Relaxed structures: Ge/MgS0.9375Te0.0625 on GaAs(110)

Each layer is strained to the substrate's lattice, and an alloy is one quasirandom cell.

A superlattice of the two layers (Ge64Mg32S30Te2), relaxed in r2SCAN:
128
Lattice="7.9917 0 0 0 11.302 0 0 0 32.252" pbc="T T T"
Ge 5.994 4.349 0.905
Ge 1.998 10.003 0.884
Ge 5.994 10.008 0.929
Ge 1.998 4.344 0.957
Ge 0.005 0.102 1.094
Ge 3.991 0.102 1.094
Ge 0.008 5.735 1.125
Ge 3.988 5.735 1.126
Ge 4 1.686 2.982
Ge 7.988 1.686 2.982
Ge 1.998 3.089 3.036
Ge 5.994 3.106 3.007
Ge 4.001 7.361 2.978
Ge 7.986 7.361 2.978
Ge 1.998 8.769 2.997
Ge 5.994 8.786 3.038
Ge 3.997 0.259 4.985
Ge 7.99 0.259 4.985
Ge 1.998 4.501 5.025
Ge 5.994 4.5 5.015
Ge 0 5.916 4.973
Ge 3.996 5.916 4.973
Ge 1.998 10.15 5.015
Ge 5.994 10.153 5.049
Ge 0.001 1.682 6.984
Ge 3.994 1.682 6.984
Ge 1.998 3.096 7.025
Ge 5.994 3.094 7.019
Ge 0.001 7.328 6.982
Ge 3.995 7.328 6.983
Ge 1.998 8.743 7.018
Ge 5.994 8.738 7.033
Ge 0 0.266 8.985
Ge 3.996 0.266 8.985
Ge 1.998 4.505 9.024
Ge 5.994 4.504 9.023
Ge 0.001 5.916 8.984
Ge 3.995 5.916 8.984
Ge 1.998 10.154 9.023
Ge 5.994 10.154 9.025
Ge 0.001 1.674 10.985
Ge 3.995 1.674 10.985
Ge 1.998 3.087 11.022
Ge 5.994 3.086 11.028
Ge 0.001 7.32 10.986
Ge 3.995 7.32 10.986
Ge 1.998 8.734 11.029
Ge 5.994 8.731 11.018
Ge 0 0.281 12.99
Ge 3.996 0.281 12.99
Ge 1.998 4.512 13.022
Ge 5.994 4.517 13.032
Ge 0.003 5.93 12.996
Ge 3.993 5.93 12.996
Ge 1.998 10.169 13.03
Ge 5.994 10.177 12.998
Ge 1.998 2.894 14.877
Ge 5.994 2.909 14.901
Ge 1.998 8.573 14.91
Ge 5.994 8.589 14.861
Ge 3.999 1.506 15.1
Ge 7.989 1.506 15.1
Ge 4.007 7.186 15.09
Ge 7.981 7.186 15.09
S 1.998 4.047 16.978
S 5.994 4.041 17.032
Mg 0.01 5.461 17.034
Mg 3.986 5.461 17.034
S 5.994 9.701 16.974
S 1.998 9.691 17.061
Mg 0.008 11.141 17.104
Mg 3.988 11.141 17.104
Mg 5.994 8.027 18.782
Mg 1.998 2.663 19.015
S 0.031 1.254 19.102
S 3.965 1.254 19.102
Mg 5.994 2.6 19.058
S 0.043 6.747 19.095
S 3.953 6.747 19.095
Mg 1.998 8.213 19.055
Te 5.994 9.615 20.975
S 1.998 3.993 21.074
S 5.994 3.99 21.08
Mg 3.998 5.398 21.123
Mg 7.99 5.398 21.123
S 1.998 9.638 21.066
Mg 0.155 11.214 21.12
Mg 3.841 11.214 21.12
Mg 1.998 2.627 23.104
Mg 5.994 2.592 23.093
S 0.036 6.77 23.145
S 3.96 6.77 23.145
Mg 1.998 8.241 23.088
S 0.02 1.212 23.164
S 3.976 1.212 23.164
Mg 5.994 8.1 23.209
S 1.998 3.986 25.102
S 5.994 3.991 25.1
Mg 0.018 5.367 25.134
Mg 3.977 5.367 25.134
S 1.998 9.642 25.096
S 5.994 9.641 25.086
Mg 0.004 11.058 25.141
Mg 3.991 11.058 25.141
Mg 5.994 8.079 26.945
S 0.019 1.211 27.124
S 3.977 1.211 27.124
Mg 1.998 2.621 27.093
Mg 5.994 2.592 27.104
S 0.037 6.759 27.131
S 3.959 6.759 27.131
Mg 1.998 8.231 27.091
S 1.998 4 29.103
S 5.994 4.004 29.093
Te 5.994 9.615 29.145
S 1.998 9.655 29.077
Mg 0 5.398 29.177
Mg 3.996 5.398 29.177
Mg 0.151 11.209 29.185
Mg 3.845 11.209 29.185
Mg 1.998 8.333 31.138
S 0.025 1.283 31.235
S 3.971 1.283 31.235
Mg 1.998 2.737 31.193
Mg 5.994 2.683 31.153
S 0.049 6.813 31.227
S 3.947 6.813 31.227
Mg 5.994 8.129 31.401
